Relaxed crystal structures

HfSiTe (Cmcm), relaxed in PBE:
{"group": "Cmcm", "cell": {"a": 3.659, "b": 22.603, "c": 3.656}, "sites": [["Hf", "4c", 0, 0.1569, 0.25], ["Te", "4c", 0, 0.4055, 0.25], ["Si", "4c", 0, 0.75, 0.25]]}

ScSiTe (Cmcm), relaxed in PBE:
{"group": "Cmcm", "cell": {"a": 3.753, "b": 23.888, "c": 3.47}, "sites": [["Sc", "4c", 0, 0.1565, 0.25], ["Te", "4c", 0, 0.4068, 0.25], ["Si", "4c", 0, 0.7491, 0.25]]}

ZrGeTe (Cmcm), relaxed in PBE:
{"group": "Cmcm", "cell": {"a": 3.765, "b": 22.506, "c": 3.765}, "sites": [["Zr", "4c", 0, 0.1535, 0.25], ["Te", "4c", 0, 0.4059, 0.25], ["Ge", "4c", 0, 0.7501, 0.25]]}

ZrSiTe (Cmcm), relaxed in PBE:
{"group": "Cmcm", "cell": {"a": 3.68, "b": 22.423, "c": 3.679}, "sites": [["Zr", "4c", 0, 0.1547, 0.25], ["Te", "4c", 0, 0.4075, 0.25], ["Si", "4c", 0, 0.75, 0.25]]}

NbSiAs (Cmcm), relaxed in PBE:
{"group": "Cmcm", "cell": {"a": 3.491, "b": 17.59, "c": 3.467}, "sites": [["Nb", "4c", 0, 0.1359, 0.25], ["As", "4c", 0, 0.4265, 0.25], ["Si", "4c", 0, 0.7496, 0.25]]}

AlZrTe (Cmcm), relaxed in PBE:
{"group": "Cmcm", "cell": {"a": 3.775, "b": 22.48, "c": 3.782}, "sites": [["Zr", "4c", 0, 0.1453, 0.25], ["Te", "4c", 0, 0.4088, 0.25], ["Al", "4c", 0, 0.7502, 0.25]]}

MoAlB (Cmcm), relaxed in PBE:
{"group": "Cmcm", "cell": {"a": 3.568, "b": 13.269, "c": 3.117}, "sites": [["Mo", "4c", 0, 0.0888, 0.25], ["B", "4c", 0, 0.4648, 0.25], ["Al", "4c", 0, 0.7321, 0.25]]}

MoSiB (Cmcm), relaxed in PBE:
{"group": "Cmcm", "cell": {"a": 3.148, "b": 13.385, "c": 3.154}, "sites": [["Mo", "4c", 0, 0.1019, 0.25], ["B", "4c", 0, 0.468, 0.25], ["Si", "4c", 0, 0.298, 0.25]]}

ScAsTe (Cmcm), relaxed in PBE:
{"group": "Cmcm", "cell": {"a": 3.796, "b": 22.022, "c": 3.804}, "sites": [["Sc", "4c", 0, 0.1489, 0.25], ["Te", "4c", 0, 0.408, 0.25], ["As", "4c", 0, 0.7498, 0.25]]}

YAsTe (Cmcm), relaxed in PBE:
{"group": "Cmcm", "cell": {"a": 3.92, "b": 23.258, "c": 3.956}, "sites": [["Y", "4c", 0, 0.1478, 0.25], ["Te", "4c", 0, 0.4087, 0.25], ["As", "4c", 0, 0.7499, 0.25]]}

ScSbTe (Cmcm), relaxed in PBE:
{"group": "Cmcm", "cell": {"a": 4.062, "b": 22.021, "c": 4.086}, "sites": [["Sc", "4c", 0, 0.141, 0.25], ["Te", "4c", 0, 0.4078, 0.25], ["Sb", "4c", 0, 0.7492, 0.25]]}

LuAsTe (Cmcm), relaxed in PBE:
{"group": "Cmcm", "cell": {"a": 3.904, "b": 23.545, "c": 3.853}, "sites": [["Lu", "4c", 0, 0.1517, 0.25], ["Te", "4c", 0, 0.4044, 0.25], ["As", "4c", 0, 0.7499, 0.25]]}

HoSbTe (Cmcm), relaxed in PBE:
{"group": "Cmcm", "cell": {"a": 4.153, "b": 23.364, "c": 4.165}, "sites": [["Ho", "4c", 0, 0.1415, 0.25], ["Te", "4c", 0, 0.4059, 0.25], ["Sb", "4c", 0, 0.7497, 0.25]]}
